Relaxed structures from a DFT study of CH3C adsorbed on Cu(111)

They can include metastable forms and reference structures, such as a clean host or a free molecule. Learned potentials proposed many of the starting structures, and made any amorphous part.

A slab (C2Cu64H3), relaxed in rev-vdW-DF2 with the first 32 atoms held:
69
Lattice="10.2041 0 0 -5.102 8.837 0 0 0 22.5" pbc="T T F"
Cu 1.276 0.736 6
Cu 3.826 0.736 6
Cu 6.378 0.736 6
Cu 8.929 0.736 6
Cu 0 2.946 6
Cu 2.551 2.946 6
Cu 5.102 2.946 6
Cu 7.653 2.946 6
Cu -1.276 5.155 6
Cu 1.275 5.155 6
Cu 3.826 5.155 6
Cu 6.378 5.155 6
Cu -2.551 7.364 6
Cu 0 7.364 6
Cu 2.551 7.364 6
Cu 5.102 7.364 6
Cu 0 0 8.083
Cu 2.551 0 8.083
Cu 5.102 0 8.083
Cu 7.653 0 8.083
Cu -1.276 2.209 8.083
Cu 1.275 2.209 8.083
Cu 3.826 2.209 8.083
Cu 6.378 2.209 8.083
Cu -2.551 4.418 8.083
Cu 0 4.418 8.083
Cu 2.551 4.418 8.083
Cu 5.102 4.418 8.083
Cu -3.827 6.628 8.083
Cu -1.276 6.628 8.083
Cu 1.276 6.628 8.083
Cu 3.826 6.628 8.083
Cu -0.031 1.493 10.145
Cu -1.302 3.697 10.139
Cu 1.243 3.699 10.145
Cu 3.8 3.693 10.149
Cu 2.517 5.91 10.15
Cu -3.85 8.118 10.149
Cu 1.241 8.121 10.145
Cu 3.793 8.12 10.15
Cu 2.542 1.478 10.168
Cu 5.076 1.483 10.151
Cu 7.607 1.487 10.169
Cu 6.351 3.697 10.154
Cu -2.577 5.907 10.154
Cu -0.035 5.924 10.169
Cu 5.074 5.908 10.154
Cu -1.297 8.117 10.151
Cu 1.228 0.762 12.209
Cu 8.899 0.762 12.209
Cu -0.038 2.968 12.218
Cu 2.505 2.974 12.209
Cu 5.067 2.988 12.207
Cu 7.627 2.98 12.209
Cu -1.318 5.161 12.209
Cu 1.238 5.167 12.21
Cu 3.788 5.175 12.216
Cu 6.337 5.178 12.216
Cu -2.605 7.373 12.207
Cu 2.522 7.381 12.205
Cu 5.065 7.387 12.216
Cu 3.765 0.772 12.306
Cu 6.37 0.789 12.295
Cu -0.048 7.345 12.295
C 5.085 0.01 13.496
C 5.072 0.018 14.986
H 5.031 1.045 15.384
H -0.9 8.306 15.384
H 0.878 8.378 15.392

A slab (C2Cu64H3), relaxed in rev-vdW-DF2 with the first 32 atoms held:
69
Lattice="10.2041 0 0 -5.102 8.837 0 0 0 22.5" pbc="T T F"
Cu 1.276 0.736 6
Cu 3.826 0.736 6
Cu 6.378 0.736 6
Cu 8.929 0.736 6
Cu 0 2.946 6
Cu 2.551 2.946 6
Cu 5.102 2.946 6
Cu 7.653 2.946 6
Cu -1.276 5.155 6
Cu 1.275 5.155 6
Cu 3.826 5.155 6
Cu 6.378 5.155 6
Cu -2.551 7.364 6
Cu 0 7.364 6
Cu 2.551 7.364 6
Cu 5.102 7.364 6
Cu 0 0 8.083
Cu 2.551 0 8.083
Cu 5.102 0 8.083
Cu 7.653 0 8.083
Cu -1.276 2.209 8.083
Cu 1.275 2.209 8.083
Cu 3.826 2.209 8.083
Cu 6.378 2.209 8.083
Cu -2.551 4.418 8.083
Cu 0 4.418 8.083
Cu 2.551 4.418 8.083
Cu 5.102 4.418 8.083
Cu -3.827 6.628 8.083
Cu -1.276 6.628 8.083
Cu 1.276 6.628 8.083
Cu 3.826 6.628 8.083
Cu -0.031 1.497 10.146
Cu 2.518 1.488 10.147
Cu 7.627 1.488 10.149
Cu -0.029 5.908 10.121
Cu 5.072 5.912 10.147
Cu -3.848 8.113 10.15
Cu 3.79 8.115 10.146
Cu 5.074 1.49 10.154
Cu -1.309 3.708 10.165
Cu 1.244 3.714 10.16
Cu 3.796 3.7 10.152
Cu 6.348 3.698 10.154
Cu -2.565 5.899 10.162
Cu 2.508 5.903 10.16
Cu -1.289 8.109 10.162
Cu 1.237 8.116 10.165
Cu 1.236 0.76 12.212
Cu 3.784 0.77 12.21
Cu 6.34 0.777 12.208
Cu 8.891 0.758 12.21
Cu -0.043 2.943 12.211
Cu 2.517 2.966 12.21
Cu 5.059 2.97 12.227
Cu 7.599 2.958 12.208
Cu 3.792 5.175 12.21
Cu 6.327 5.175 12.21
Cu -2.603 7.394 12.218
Cu 2.532 7.403 12.211
Cu 5.062 7.386 12.212
Cu -1.351 5.142 12.306
Cu 1.247 5.17 12.293
Cu -0.026 7.436 12.306
C -0.067 5.93 13.497
C -0.044 5.917 14.986
H -0.093 4.889 15.382
H 0.872 6.388 15.38
H -0.905 6.472 15.396
